Relaxed surfaces of Pt3Te8 (R-3)

Miller indices refer to the conventional cell with roughly a = 9.5 Å, c = 10.9 Å. A slab's termination, or an adsorbate's site, needn't be the most stable one. Unless it was free, the lattice is the bulk crystal's, which may come from another functional.

A (10-11) slab with C added as an adsorbate (1 C, 12 Pt and 32 Te atoms), relaxed in r2SCAN+rVV10 with the first 31 atoms held:
45
Lattice="9.0438 0 0 0 9.3808 0 0 0 27.2722" pbc="T T F"
Te 1.272 1.319 6.683
Te 5.372 6.818 6.699
Te 2.316 8.079 6.752
Te 7.169 3.541 6.897
Pt 4.706 4.32 7.167
Te 8.31 6.089 7.675
Te 4.28 1.788 7.895
Te 2.262 4.718 7.899
Te 7.484 0.024 8.311
Pt 1.904 2.325 9.149
Pt 1.938 7.105 9.17
Pt 6.374 7.118 9.227
Pt 6.599 2.375 9.266
Te 5.283 4.726 9.937
Te 0.8 9.353 10
Te 8.837 3.474 10.24
Te 4.285 8.325 10.218
Te 6.096 1.08 11.526
Te 1.665 5.875 11.479
Te 3.087 2.346 11.639
Te 7.604 6.962 11.633
Pt 4.051 4.728 12.381
Pt 8.485 9.343 12.391
Te 0.405 2.345 13.133
Te 4.931 7.109 13.14
Te 6.44 3.611 13.246
Te 1.827 8.196 13.293
Te 3.699 1.216 14.532
Te 8.251 5.746 14.554
Te 2.692 4.718 14.772
Te 7.253 9.345 14.835
Pt 5.998 2.298 15.564
Pt 1.582 2.359 15.631
Pt 1.472 6.922 15.574
Pt 6.141 6.959 15.594
Te 8.285 3.377 16.529
Te 4.94 4.682 16.488
Te 1.111 9.252 16.765
Te 4.08 8.084 16.922
Te 5.49 1.142 17.942
Te 0.812 6.022 17.95
Pt 7.983 0.354 18.139
C 8.891 2.071 18.125
Te 7.264 7.204 18.117
Te 1.864 2.572 18.466

A (10-11) slab with C added as an adsorbate (1 C, 12 Pt and 32 Te atoms), relaxed in r2SCAN+rVV10 with the first 31 atoms held:
45
Lattice="9.0438 0 0 0 9.3808 0 0 0 27.2722" pbc="T T F"
Te 1.272 1.319 6.683
Te 5.372 6.818 6.699
Te 2.316 8.079 6.752
Te 7.169 3.541 6.897
Pt 4.706 4.32 7.167
Te 8.31 6.089 7.675
Te 4.28 1.788 7.895
Te 2.262 4.718 7.899
Te 7.484 0.024 8.311
Pt 1.904 2.325 9.149
Pt 1.938 7.105 9.17
Pt 6.374 7.118 9.227
Pt 6.599 2.375 9.266
Te 5.283 4.726 9.937
Te 0.8 9.353 10
Te 8.837 3.474 10.24
Te 4.285 8.325 10.218
Te 6.096 1.08 11.526
Te 1.665 5.875 11.479
Te 3.087 2.346 11.639
Te 7.604 6.962 11.633
Pt 4.051 4.728 12.381
Pt 8.485 9.343 12.391
Te 0.405 2.345 13.133
Te 4.931 7.109 13.14
Te 6.44 3.611 13.246
Te 1.827 8.196 13.293
Te 3.699 1.216 14.532
Te 8.251 5.746 14.554
Te 2.692 4.718 14.772
Te 7.253 9.345 14.835
Pt 5.94 2.342 15.488
Pt 6.15 6.922 15.542
Pt 1.555 2.459 15.567
Pt 1.523 6.983 15.623
C 3.622 0.212 16.531
Te 5.161 4.633 16.506
Te 3.909 7.549 16.833
Te 1.192 0.145 16.856
Te 8.242 3.054 16.857
Pt 7.604 0.515 17.46
Te 4.947 1.32 17.818
Te 0.679 6.113 17.983
Te 2.383 3.162 18.05
Te 7.181 7.4 18.069

A (10-11) slab with CH3 added as an adsorbate (1 C, 3 H, 12 Pt and 32 Te atoms), relaxed in r2SCAN+rVV10 with the first 31 atoms held:
48
Lattice="9.0438 0 0 0 9.3808 0 0 0 27.2722" pbc="T T F"
Te 1.272 1.319 6.683
Te 5.372 6.818 6.699
Te 2.316 8.079 6.752
Te 7.169 3.541 6.897
Pt 4.706 4.32 7.167
Te 8.31 6.089 7.675
Te 4.28 1.788 7.895
Te 2.262 4.718 7.899
Te 7.484 0.024 8.311
Pt 1.904 2.325 9.149
Pt 1.938 7.105 9.17
Pt 6.374 7.118 9.227
Pt 6.599 2.375 9.266
Te 5.283 4.726 9.937
Te 0.8 9.353 10
Te 8.837 3.474 10.24
Te 4.285 8.325 10.218
Te 6.096 1.08 11.526
Te 1.665 5.875 11.479
Te 3.087 2.346 11.639
Te 7.604 6.962 11.633
Pt 4.051 4.728 12.381
Pt 8.485 9.343 12.391
Te 0.405 2.345 13.133
Te 4.931 7.109 13.14
Te 6.44 3.611 13.246
Te 1.827 8.196 13.293
Te 3.699 1.216 14.532
Te 8.251 5.746 14.554
Te 2.692 4.718 14.772
Te 7.253 9.345 14.835
Pt 5.939 2.32 15.501
Pt 6.145 6.936 15.545
Pt 1.609 2.355 15.598
Pt 1.564 6.979 15.591
Te 5.047 4.649 16.506
Te 8.29 2.98 16.8
Te 4.065 7.952 16.899
Te 1.274 9.368 16.883
Pt 7.86 0.428 17.578
Te 5.304 1.14 17.836
Te 0.917 5.981 17.944
Te 2.434 3.18 18.038
Te 7.268 7.245 18.028
C 8.264 0.758 19.614
H 8.394 1.826 19.782
H 0.137 0.225 19.861
H 7.434 0.38 20.208

A (10-11) slab with CH3 added as an adsorbate (1 C, 3 H, 12 Pt and 32 Te atoms), relaxed in r2SCAN+rVV10 with the first 31 atoms held:
48
Lattice="9.0438 0 0 0 9.3808 0 0 0 27.2722" pbc="T T F"
Te 1.272 1.319 6.683
Te 5.372 6.818 6.699
Te 2.316 8.079 6.752
Te 7.169 3.541 6.897
Pt 4.706 4.32 7.167
Te 8.31 6.089 7.675
Te 4.28 1.788 7.895
Te 2.262 4.718 7.899
Te 7.484 0.024 8.311
Pt 1.904 2.325 9.149
Pt 1.938 7.105 9.17
Pt 6.374 7.118 9.227
Pt 6.599 2.375 9.266
Te 5.283 4.726 9.937
Te 0.8 9.353 10
Te 8.837 3.474 10.24
Te 4.285 8.325 10.218
Te 6.096 1.08 11.526
Te 1.665 5.875 11.479
Te 3.087 2.346 11.639
Te 7.604 6.962 11.633
Pt 4.051 4.728 12.381
Pt 8.485 9.343 12.391
Te 0.405 2.345 13.133
Te 4.931 7.109 13.14
Te 6.44 3.611 13.246
Te 1.827 8.196 13.293
Te 3.699 1.216 14.532
Te 8.251 5.746 14.554
Te 2.692 4.718 14.772
Te 7.253 9.345 14.835
Pt 5.93 2.305 15.496
Pt 1.59 2.342 15.644
Pt 1.538 6.969 15.594
Pt 6.159 6.976 15.56
Te 5.054 4.692 16.43
Te 8.237 2.95 16.794
Te 4.055 7.996 16.898
Te 1.187 9.351 16.853
Pt 7.808 0.417 17.575
Te 5.345 1.132 17.877
Te 0.821 6.035 17.954
Te 2.459 3.159 18.126
Te 7.269 7.29 18.076
H 0.693 1.575 19.507
C 1.125 2.55 19.724
H 0.344 3.299 19.834
H 1.751 2.51 20.613

A (10-11) slab (12 Pt and 32 Te atoms), relaxed in HSE06+D4 with the first 31 atoms held:
44
Lattice="9.0438 0 0 0 9.3808 0 0 0 27.2722" pbc="T T F"
Te 1.272 1.319 6.683
Te 5.372 6.818 6.699
Te 2.316 8.079 6.752
Te 7.169 3.541 6.897
Pt 4.706 4.32 7.167
Te 8.31 6.089 7.675
Te 4.28 1.788 7.895
Te 2.262 4.718 7.899
Te 7.484 0.024 8.311
Pt 1.904 2.325 9.149
Pt 1.938 7.105 9.17
Pt 6.374 7.118 9.227
Pt 6.599 2.375 9.266
Te 5.283 4.726 9.937
Te 0.8 9.353 10
Te 8.837 3.474 10.24
Te 4.285 8.325 10.218
Te 6.096 1.08 11.526
Te 1.665 5.875 11.479
Te 3.087 2.346 11.639
Te 7.604 6.962 11.633
Pt 4.051 4.728 12.381
Pt 8.485 9.343 12.391
Te 0.405 2.345 13.133
Te 4.931 7.109 13.14
Te 6.44 3.611 13.246
Te 1.827 8.196 13.293
Te 3.699 1.216 14.532
Te 8.251 5.746 14.554
Te 2.692 4.718 14.772
Te 7.253 9.345 14.835
Pt 5.941 2.309 15.475
Pt 6.161 6.957 15.506
Pt 1.58 2.358 15.582
Pt 1.562 6.968 15.57
Te 5.038 4.671 16.387
Te 8.264 2.883 16.81
Te 1.255 9.345 16.813
Te 4.285 8.005 17.078
Pt 7.861 0.364 17.561
Te 5.401 1.132 17.811
Te 2.214 3.382 18.014
Te 1.176 5.973 17.951
Te 7.15 7.252 18.006

A (10-11) slab with C added as an adsorbate (1 C, 12 Pt and 32 Te atoms), relaxed in HSE06+D4 with the first 31 atoms held:
45
Lattice="9.0438 0 0 0 9.3808 0 0 0 27.2722" pbc="T T F"
Te 1.272 1.319 6.683
Te 5.372 6.818 6.699
Te 2.316 8.079 6.752
Te 7.169 3.541 6.897
Pt 4.706 4.32 7.167
Te 8.31 6.089 7.675
Te 4.28 1.788 7.895
Te 2.262 4.718 7.899
Te 7.484 0.024 8.311
Pt 1.904 2.325 9.149
Pt 1.938 7.105 9.17
Pt 6.374 7.118 9.227
Pt 6.599 2.375 9.266
Te 5.283 4.726 9.937
Te 0.8 9.353 10
Te 8.837 3.474 10.24
Te 4.285 8.325 10.218
Te 6.096 1.08 11.526
Te 1.665 5.875 11.479
Te 3.087 2.346 11.639
Te 7.604 6.962 11.633
Pt 4.051 4.728 12.381
Pt 8.485 9.343 12.391
Te 0.405 2.345 13.133
Te 4.931 7.109 13.14
Te 6.44 3.611 13.246
Te 1.827 8.196 13.293
Te 3.699 1.216 14.532
Te 8.251 5.746 14.554
Te 2.692 4.718 14.772
Te 7.253 9.345 14.835
Pt 5.93 2.332 15.472
Pt 1.558 2.45 15.533
Pt 6.145 6.929 15.504
Pt 1.517 6.982 15.589
Te 5.119 4.646 16.389
C 3.597 0.199 16.476
Te 1.186 0.131 16.767
Te 8.244 3.022 16.794
Te 3.903 7.555 16.773
Pt 7.622 0.508 17.425
Te 4.856 1.348 17.753
Te 0.644 6.162 17.932
Te 2.436 3.065 17.998
Te 7.174 7.391 17.993

A (10-11) slab with CH3 added as an adsorbate (1 C, 3 H, 12 Pt and 32 Te atoms), relaxed in HSE06+D4 with the first 31 atoms held:
48
Lattice="9.0438 0 0 0 9.3808 0 0 0 27.2722" pbc="T T F"
Te 1.272 1.319 6.683
Te 5.372 6.818 6.699
Te 2.316 8.079 6.752
Te 7.169 3.541 6.897
Pt 4.706 4.32 7.167
Te 8.31 6.089 7.675
Te 4.28 1.788 7.895
Te 2.262 4.718 7.899
Te 7.484 0.024 8.311
Pt 1.904 2.325 9.149
Pt 1.938 7.105 9.17
Pt 6.374 7.118 9.227
Pt 6.599 2.375 9.266
Te 5.283 4.726 9.937
Te 0.8 9.353 10
Te 8.837 3.474 10.24
Te 4.285 8.325 10.218
Te 6.096 1.08 11.526
Te 1.665 5.875 11.479
Te 3.087 2.346 11.639
Te 7.604 6.962 11.633
Pt 4.051 4.728 12.381
Pt 8.485 9.343 12.391
Te 0.405 2.345 13.133
Te 4.931 7.109 13.14
Te 6.44 3.611 13.246
Te 1.827 8.196 13.293
Te 3.699 1.216 14.532
Te 8.251 5.746 14.554
Te 2.692 4.718 14.772
Te 7.253 9.345 14.835
Pt 5.935 2.293 15.459
Pt 6.163 6.971 15.528
Pt 1.58 2.335 15.601
Pt 1.528 6.974 15.555
Te 5.037 4.689 16.361
Te 8.24 2.921 16.735
Te 1.205 9.339 16.802
Te 4.112 8.029 16.866
Pt 7.833 0.401 17.518
Te 5.365 1.086 17.795
Te 0.793 6.025 17.873
Te 2.464 3.124 18.038
Te 7.293 7.28 17.998
H 0.707 1.563 19.432
C 1.126 2.548 19.623
H 0.335 3.289 19.715
H 1.746 2.533 20.517

A (10-11) slab with CH3 added as an adsorbate (1 C, 3 H, 12 Pt and 32 Te atoms), relaxed in HSE06+D4 with the first 31 atoms held:
48
Lattice="9.0438 0 0 0 9.3808 0 0 0 27.2722" pbc="T T F"
Te 1.272 1.319 6.683
Te 5.372 6.818 6.699
Te 2.316 8.079 6.752
Te 7.169 3.541 6.897
Pt 4.706 4.32 7.167
Te 8.31 6.089 7.675
Te 4.28 1.788 7.895
Te 2.262 4.718 7.899
Te 7.484 0.024 8.311
Pt 1.904 2.325 9.149
Pt 1.938 7.105 9.17
Pt 6.374 7.118 9.227
Pt 6.599 2.375 9.266
Te 5.283 4.726 9.937
Te 0.8 9.353 10
Te 8.837 3.474 10.24
Te 4.285 8.325 10.218
Te 6.096 1.08 11.526
Te 1.665 5.875 11.479
Te 3.087 2.346 11.639
Te 7.604 6.962 11.633
Pt 4.051 4.728 12.381
Pt 8.485 9.343 12.391
Te 0.405 2.345 13.133
Te 4.931 7.109 13.14
Te 6.44 3.611 13.246
Te 1.827 8.196 13.293
Te 3.699 1.216 14.532
Te 8.251 5.746 14.554
Te 2.692 4.718 14.772
Te 7.253 9.345 14.835
Pt 1.603 2.344 15.544
Pt 5.945 2.305 15.463
Pt 6.146 6.924 15.512
Pt 1.561 6.987 15.551
Te 5.02 4.624 16.444
Te 8.302 2.949 16.741
Te 4.107 7.971 16.848
Te 1.308 9.363 16.837
Pt 7.892 0.406 17.487
Te 5.331 1.075 17.751
Te 2.479 3.143 17.934
Te 0.861 6.004 17.862
Te 7.309 7.238 17.946
C 8.299 0.752 19.506
H 0.214 0.295 19.75
H 8.348 1.823 19.689
H 7.512 0.305 20.111

A (10-10) slab with Pt2Te16 beyond the crystal's formula (11 Pt and 40 Te atoms), relaxed in r2SCAN+rVV10:
51
Lattice="9.3808 0 0 0 10.8641 0 0 0 26.5684" pbc="T T F"
Te 8.422 6.759 7.132
Te 1.141 4.188 7.155
Te 7.364 9.332 7.671
Te 4.677 4.969 7.866
Te 4.91 2.226 8.021
Te 8.042 3.22 8.015
Te 1.695 7.636 7.961
Te 1.095 0.706 8.83
Pt 7.098 5.488 9.163
Pt 2.332 5.396 9.261
Te 5.932 7.876 9.771
Te 3.388 10.348 9.83
Te 7.035 0.574 10.516
Te 0.082 8.786 10.496
Pt 4.684 1.825 10.649
Te 2.26 2.996 10.579
Te 0.009 5.783 10.623
Te 5.851 4.244 11.265
Te 3.553 6.625 11.329
Pt 7.091 9.086 11.891
Pt 2.326 9.041 11.961
Te 8.259 3.002 12.526
Te 1.159 0.615 12.598
Te 7.015 6.674 13.187
Te 4.696 1.453 13.316
Pt 0 5.432 13.284
Te 4.685 9.411 13.253
Te 2.366 4.19 13.381
Te 1.122 7.862 14.043
Te 8.222 10.25 13.971
Pt 7.055 1.823 14.608
Pt 2.289 1.778 14.677
Te 5.827 4.239 15.239
Te 3.53 6.62 15.304
Te 9.372 5.081 15.945
Pt 4.697 9.039 15.92
Te 7.121 7.868 15.989
Te 9.298 2.078 16.072
Te 2.345 10.29 16.052
Te 5.992 0.516 16.738
Te 3.448 2.988 16.798
Pt 7.049 5.468 17.307
Pt 2.283 5.376 17.406
Te 8.285 10.158 17.738
Te 4.471 8.638 18.547
Te 7.685 3.228 18.608
Te 1.339 7.644 18.554
Te 4.704 5.895 18.702
Te 2.017 1.532 18.898
Te 0.958 4.105 19.436
Te 8.24 6.676 19.413

A (10-10) slab with PtTe8 beyond the crystal's formula (10 Pt and 32 Te atoms), relaxed in r2SCAN+rVV10:
42
Lattice="9.3808 0 0 0 10.8641 0 0 0 23.8604" pbc="T T F"
Te 8.188 6.85 7.14
Te 1.033 4.682 7.161
Te 7.008 9.586 7.627
Te 4.693 5.017 7.883
Te 2.487 7.833 7.855
Te 4.891 2.29 7.975
Pt 0.127 8.896 8.046
Te 8.076 3.35 8.063
Te 1.269 0.406 8.253
Pt 7.038 5.583 9.224
Pt 2.414 5.549 9.304
Te 3.425 10.275 9.745
Te 5.842 7.92 9.849
Te 7.041 0.631 10.567
Pt 4.672 1.858 10.589
Te 2.319 3.125 10.553
Te 0.022 5.757 10.632
Te 0.023 8.627 10.701
Te 5.89 4.341 11.345
Te 3.55 6.644 11.437
Pt 2.345 9.053 11.93
Pt 7.036 9.053 11.93
Te 1.141 0.598 12.424
Te 8.181 2.901 12.516
Te 4.668 1.485 13.228
Te 4.667 9.48 13.159
Te 2.371 4.118 13.308
Pt 0.019 5.385 13.272
Te 7.031 6.612 13.294
Te 8.229 10.187 14.012
Te 1.265 7.832 14.115
Pt 2.276 1.694 14.557
Pt 7.033 1.66 14.636
Te 3.422 6.837 15.608
Te 5.995 3.893 15.797
Pt 4.563 9.21 15.815
Te 9.18 4.952 15.885
Te 9.378 2.226 15.977
Te 2.203 10.273 16.005
Te 7.063 8.52 16.233
Te 5.884 0.393 16.721
Te 3.657 2.561 16.699

A (10-10) slab with Te22 beyond the crystal's formula (18 Pt and 70 Te atoms), relaxed in r2SCAN+rVV10:
88
Lattice="9.3808 0 0 0 21.7281 0 0 0 27.8677" pbc="T T F"
Te 7.514 18.855 7.15
Te 4.855 19.789 7.156
Te 1.287 18.904 7.777
Te 5.867 15.175 8.93
Te 3.482 17.475 8.914
Te 5.836 4.35 9.291
Te 3.729 6.925 9.292
Te 0.11 15.621 9.694
Te 0.176 2.464 9.849
Pt 4.733 19.719 9.838
Te 2.292 20.902 9.766
Te 0.001 5.202 9.921
Te 2.695 9.515 9.891
Te 3.51 14.04 9.923
Te 7.183 18.628 9.875
Te 0.307 12.904 10.024
Te 3.355 3.361 10.101
Te 6.365 7.865 10.167
Te 5.913 0.418 10.25
Te 5.749 11.744 10.939
Pt 7.14 16.199 11.024
Pt 2.363 16.273 11.084
Pt 2.4 5.615 11.267
Pt 7.065 5.6 11.368
Te 1.129 18.641 11.648
Te 8.182 21.31 11.689
Te 8.024 10.305 11.933
Te 1.256 7.981 11.993
Te 6.997 13.856 12.426
Te 2.375 0.544 12.455
Pt 0.005 1.887 12.484
Te 7.02 3.16 12.528
Te 4.72 16.464 12.467
Te 4.718 19.359 12.484
Te 4.7 5.795 12.741
Pt 0.008 12.647 12.67
Te 4.751 8.791 12.772
Te 2.369 11.478 12.754
Te 8.249 17.424 13.134
Te 1.18 4.246 13.284
Te 1.175 15.11 13.257
Te 8.276 6.701 13.481
Pt 2.289 19.85 13.718
Pt 7.055 19.915 13.716
Pt 2.401 9.121 14.15
Pt 7.016 9.056 14.151
Te 5.795 0.542 14.387
Te 3.511 2.996 14.584
Te 3.515 13.86 14.611
Te 5.823 11.547 14.734
Te 9.371 1.447 15.127
Te 2.322 17.492 15.114
Te 9.32 20.18 15.096
Pt 4.683 16.324 15.198
Te 7.052 4.082 15.34
Pt 4.685 5.355 15.383
Te 2.316 6.699 15.413
Te 9.353 9.611 15.384
Te 9.351 12.507 15.4
Te 7.074 15.115 15.441
Te 6.047 18.665 15.935
Te 3.435 20.99 15.875
Te 5.889 7.661 16.179
Te 3.561 10.33 16.219
Pt 7.006 1.643 16.499
Pt 2.291 1.627 16.601
Pt 2.327 12.698 16.783
Pt 6.931 12.772 16.843
Te 8.322 17.227 16.928
Te 8.159 6.824 17.618
Te 7.706 21.105 17.701
Te 1.335 3.881 17.766
Te 4.383 16.067 17.844
Te 4.69 2.041 17.946
Te 1.18 14.931 17.945
Te 4.514 4.779 18.019
Pt 9.338 9.252 18.03
Te 6.888 10.343 17.992
Te 1.995 19.456 17.977
Te 2.398 8.069 18.101
Te 4.581 13.35 18.173
Te 0.961 0.318 18.576
Te 8.235 2.893 18.576
Te 8.204 13.796 18.937
Te 1.208 11.496 18.954
Te 3.403 10.067 20.091
Te 9.216 9.182 20.712
Te 6.557 10.116 20.718

A (10-10) slab with PtTe10 beyond the crystal's formula (10 Pt and 34 Te atoms), relaxed in r2SCAN+rVV10:
44
Lattice="9.3808 0 0 0 10.8641 0 0 0 26.3913" pbc="T T F"
Te 5.844 4.565 7.304
Te 8.106 3.15 8.281
Te 1.111 0.904 8.441
Te 7.024 6.502 9.012
Te 4.708 1.378 9.125
Te 2.335 4.171 9.089
Te 4.854 9.507 9.22
Pt 9.335 5.266 9.272
Te 8.178 10.539 9.393
Te 1.238 7.599 9.475
Pt 7.03 1.917 10.454
Pt 2.432 1.905 10.556
Te 3.413 6.653 11.015
Te 5.834 4.266 11.131
Pt 4.669 9.062 11.847
Te 2.322 10.351 11.836
Te 0.019 2.119 11.869
Te 0.004 4.984 11.922
Te 7.048 7.846 11.869
Te 5.89 0.617 12.538
Te 3.588 3.071 12.643
Pt 2.345 5.432 13.196
Pt 7.036 5.432 13.196
Te 1.102 7.793 13.749
Te 8.181 10.247 13.853
Pt 0.022 1.802 14.544
Te 7.023 3.019 14.522
Te 4.686 5.88 14.47
Te 4.671 8.745 14.522
Te 2.368 0.514 14.556
Te 8.237 6.598 15.26
Te 1.278 4.211 15.376
Pt 2.258 8.959 15.836
Pt 7.041 8.947 15.937
Te 3.452 3.265 16.916
Te 5.894 0.325 16.998
Pt 4.736 5.598 17.12
Te 9.217 1.357 17.171
Te 2.356 6.693 17.302
Te 9.363 9.486 17.267
Te 7.047 4.362 17.379
Te 3.579 9.96 17.95
Te 5.965 7.714 18.11
Te 8.227 6.299 19.087

A (10-10) slab with PtTe28 beyond the crystal's formula (16 Pt and 68 Te atoms), relaxed in r2SCAN+rVV10:
84
Lattice="9.3808 0 0 0 21.7281 0 0 0 27.8677" pbc="T T F"
Te 8.208 18.366 7.372
Te 1.527 19.072 7.659
Te 3.269 17.091 8.714
Te 5.861 4.53 9.036
Te 5.758 15.127 9.007
Te 3.723 6.991 9.241
Te 6.912 18.57 9.732
Te 2.66 9.553 9.822
Te 0.015 15.593 9.781
Te 2.086 21.066 9.838
Te 0.366 2.346 9.868
Te 3.45 3.385 9.923
Te 0.078 5.125 9.851
Te 6.375 7.874 10.12
Te 0.232 12.892 10.082
Te 3.523 13.928 10.149
Te 5.839 1.088 10.746
Te 5.755 11.751 10.954
Pt 7.077 16.205 11.07
Pt 2.315 16.254 11.099
Pt 7.071 5.543 11.205
Pt 2.455 5.586 11.226
Te 1.168 18.712 11.616
Te 8.091 21.326 11.697
Te 1.265 7.966 11.934
Te 8.057 10.274 11.931
Te 7.017 3.099 12.398
Te 4.705 16.684 12.434
Te 4.762 19.527 12.412
Te 2.367 0.539 12.48
Pt 0.04 1.863 12.506
Te 6.975 13.847 12.48
Te 4.718 5.815 12.699
Pt 9.367 12.651 12.728
Te 4.75 8.767 12.755
Te 2.354 11.491 12.773
Te 8.231 17.468 13.129
Te 1.202 4.24 13.234
Te 8.279 6.64 13.329
Te 1.162 15.172 13.287
Pt 2.322 19.873 13.742
Pt 7.031 19.963 13.776
Pt 7.04 9.007 14.091
Pt 2.368 9.098 14.126
Te 5.792 0.603 14.538
Te 3.488 3.003 14.633
Te 3.528 13.799 14.58
Te 5.84 11.503 14.739
Pt 4.704 16.32 15.139
Te 2.337 17.48 15.095
Te 9.321 20.204 15.113
Te 9.353 1.427 15.168
Pt 4.65 5.38 15.361
Te 2.323 6.704 15.388
Te 9.366 12.287 15.434
Te 7.096 15.124 15.388
Te 7.055 4.144 15.47
Te 9.31 9.443 15.455
Te 6.014 18.697 15.937
Te 3.425 21.005 15.934
Te 5.98 7.645 16.171
Te 3.522 10.259 16.252
Pt 2.235 1.657 16.641
Pt 7 1.7 16.663
Pt 2.376 12.717 16.769
Pt 6.995 12.766 16.798
Te 8.316 17.22 16.914
Te 8.232 6.155 17.121
Te 1.167 15.042 17.719
Te 7.696 21.097 17.747
Te 4.459 16.079 17.786
Te 1.241 3.858 17.944
Te 4.613 2.118 18.017
Te 4.325 4.897 18
Te 2.604 7.905 18.03
Te 2.031 19.417 18.046
Te 7.159 10.4 18.136
Te 4.675 13.378 18.087
Te 0.968 0.252 18.626
Te 8.21 2.713 18.832
Te 8.313 13.844 18.861
Te 1.422 11.88 19.154
Te 3.163 9.899 20.209
Te 5.863 10.605 20.495

A (10-10) slab with Pt2Te30 beyond the crystal's formula (20 Pt and 78 Te atoms), relaxed in r2SCAN+rVV10:
98
Lattice="10.8641 0 0 0 18.7615 0 0 0 26.5684" pbc="T T F"
Te 4.96 17.487 6.988
Te 4.217 8.319 7.195
Te 6.783 10.394 7.156
Te 9.391 11.422 7.719
Te 3.267 0.717 7.819
Te 2.196 4.478 7.936
Te 5.027 14.036 7.897
Te 10.133 2.334 7.961
Te 7.591 7.755 7.999
Te 4.909 4.832 8.109
Te 3.214 10.781 8.069
Te 2.256 13.857 8.065
Te 7.942 16.552 8.135
Te 1.207 17.71 8.536
Te 0.95 8.249 8.844
Pt 5.534 11.661 9.214
Pt 5.358 7.171 9.324
Pt 5.532 16.298 9.329
Te 8.059 3.603 9.749
Te 10.274 6.004 9.777
Te 7.935 12.827 9.821
Te 10.182 15.338 9.811
Te 0.527 2.271 10.407
Te 3.038 16.481 10.459
Te 8.667 18.636 10.502
Te 5.84 18.699 10.507
Pt 1.721 4.641 10.562
Te 2.922 7.085 10.648
Te 8.78 9.324 10.589
Te 0.633 11.743 10.575
Te 5.824 9.413 10.706
Pt 1.893 14.074 10.666
Te 4.139 3.411 10.923
Te 6.653 5.828 11.297
Te 4.356 12.865 11.316
Te 6.627 15.116 11.46
Pt 9.082 2.283 11.845
Pt 9.037 7.058 11.963
Pt 9.098 11.658 11.957
Pt 9.035 16.414 12.01
Te 3.097 1.223 12.536
Te 3.012 10.47 12.513
Te 0.579 17.581 12.522
Te 0.607 8.234 12.643
Te 6.639 2.409 13.033
Te 6.651 11.744 13.206
Pt 5.456 18.759 13.197
Te 1.418 4.664 13.262
Te 9.446 4.717 13.306
Te 9.411 14.042 13.289
Te 1.453 14.101 13.28
Pt 5.408 9.383 13.371
Te 4.213 16.398 13.363
Te 4.226 6.972 13.535
Te 10.257 1.147 13.925
Te 7.767 8.158 14.032
Te 10.285 10.561 14.047
Te 7.852 17.672 14.055
Pt 1.827 2.322 14.605
Pt 1.829 11.728 14.559
Pt 1.766 16.485 14.611
Pt 1.782 7.098 14.723
Te 4.237 13.026 15.109
Te 4.211 3.553 15.271
Te 6.508 15.277 15.253
Te 6.725 5.97 15.646
Te 7.942 2.296 15.92
Pt 8.971 14.068 15.903
Te 5.04 18.73 15.862
Te 2.084 0.057 15.979
Pt 9.143 4.74 16.007
Te 10.231 16.399 15.994
Te 5.024 9.444 16.061
Te 2.197 9.507 16.066
Te 7.826 11.662 16.109
Te 10.337 7.11 16.162
Te 2.929 15.315 16.748
Te 0.59 3.377 16.791
Te 2.805 5.778 16.819
Te 0.683 12.804 16.758
Pt 5.506 2.209 17.244
Pt 5.332 11.844 17.24
Pt 5.33 16.482 17.355
Te 9.914 1.132 17.724
Te 9.657 10.433 18.032
Te 2.922 11.59 18.433
Te 5.955 4.548 18.46
Te 8.608 14.285 18.504
Te 7.65 17.362 18.499
Te 3.273 1.626 18.569
Te 8.668 4.903 18.632
Te 0.731 7.046 18.608
Te 7.597 8.663 18.75
Te 5.837 14.106 18.671
Te 1.473 16.72 18.849
Te 6.647 1.061 19.374
Te 4.081 17.748 19.413
Te 5.904 10.655 19.58

A (10-10) slab with Pt2Te28 beyond the crystal's formula (20 Pt and 76 Te atoms), relaxed in r2SCAN+rVV10:
96
Lattice="9.3808 0 0 0 21.7281 0 0 0 26.5684" pbc="T T F"
Te 1.245 4.837 7.048
Te 1.136 15.1 7.127
Te 8.387 17.697 7.13
Te 7.402 20.31 7.743
Te 8.54 3.251 7.879
Te 4.689 15.841 7.875
Te 1.648 18.498 7.938
Te 4.871 2.196 7.986
Te 2.076 7.795 8.013
Te 4.656 4.917 8.074
Te 4.985 13.092 8.084
Te 8.034 14.121 8.051
Te 1.015 1.227 8.606
Te 1.2 11.785 8.717
Pt 2.322 16.264 9.235
Pt 7.106 16.423 9.173
Pt 2.38 5.483 9.375
Te 3.31 10.116 9.658
Te 5.897 18.804 9.765
Te 5.778 8.026 9.874
Te 3.393 21.186 9.867
Te 7.04 0.572 10.504
Te 7.017 11.388 10.488
Te 2.296 13.795 10.532
Pt 4.669 1.776 10.611
Te 2.261 3.028 10.558
Te 0.013 5.831 10.618
Te 0.016 8.665 10.607
Te 0.011 16.685 10.613
Te 0.056 19.621 10.577
Pt 4.736 12.725 10.672
Te 5.984 4.136 10.927
Te 3.705 6.709 11.34
Te 5.896 15.212 11.281
Te 3.54 17.498 11.308
Pt 7.077 19.948 11.914
Pt 2.333 9.048 11.956
Pt 7.048 9.084 11.979
Pt 2.315 19.895 11.997
Te 8.167 3.046 12.517
Te 8.266 13.899 12.494
Te 1.142 0.586 12.56
Te 1.167 11.456 12.571
Te 6.986 6.586 13.139
Te 7.006 17.52 13.177
Te 4.688 1.415 13.273
Pt 0 5.432 13.284
Te 4.693 9.449 13.295
Te 4.7 12.307 13.287
Pt 0 16.296 13.284
Te 4.681 20.286 13.282
Te 2.395 4.278 13.429
Te 2.375 15.073 13.391
Te 8.239 10.278 14.008
Te 8.213 21.136 13.997
Te 1.214 7.818 14.051
Te 1.115 18.693 14.075
Pt 2.332 1.78 14.59
Pt 7.048 1.816 14.612
Pt 7.066 12.697 14.571
Pt 2.304 12.645 14.654
Te 5.676 4.155 15.228
Te 5.841 15.094 15.26
Te 3.485 17.38 15.288
Te 3.396 6.728 15.641
Pt 4.645 19.868 15.897
Te 9.365 2.199 15.961
Te 9.367 5.033 15.95
Te 7.12 7.836 16.01
Pt 4.712 9.088 15.957
Te 9.324 12.971 15.991
Te 9.37 15.907 15.956
Te 7.084 18.797 16.036
Te 2.341 10.292 16.064
Te 2.364 21.204 16.08
Te 3.603 2.838 16.695
Te 5.988 11.406 16.702
Te 3.484 13.788 16.804
Te 6.071 0.748 16.91
Pt 7.001 5.381 17.194
Pt 7.059 16.329 17.334
Pt 2.275 16.17 17.396
Te 8.181 20.807 17.851
Te 8.366 9.637 17.963
Te 4.725 5.947 18.494
Te 1.347 18.471 18.517
Te 4.396 19.5 18.484
Te 7.304 3.069 18.555
Te 4.509 8.668 18.583
Te 7.733 14.095 18.63
Te 0.841 7.613 18.689
Te 4.692 16.751 18.694
Te 1.979 12.282 18.825
Te 0.993 14.896 19.438
Te 8.245 17.493 19.441
Te 8.136 6.027 19.52
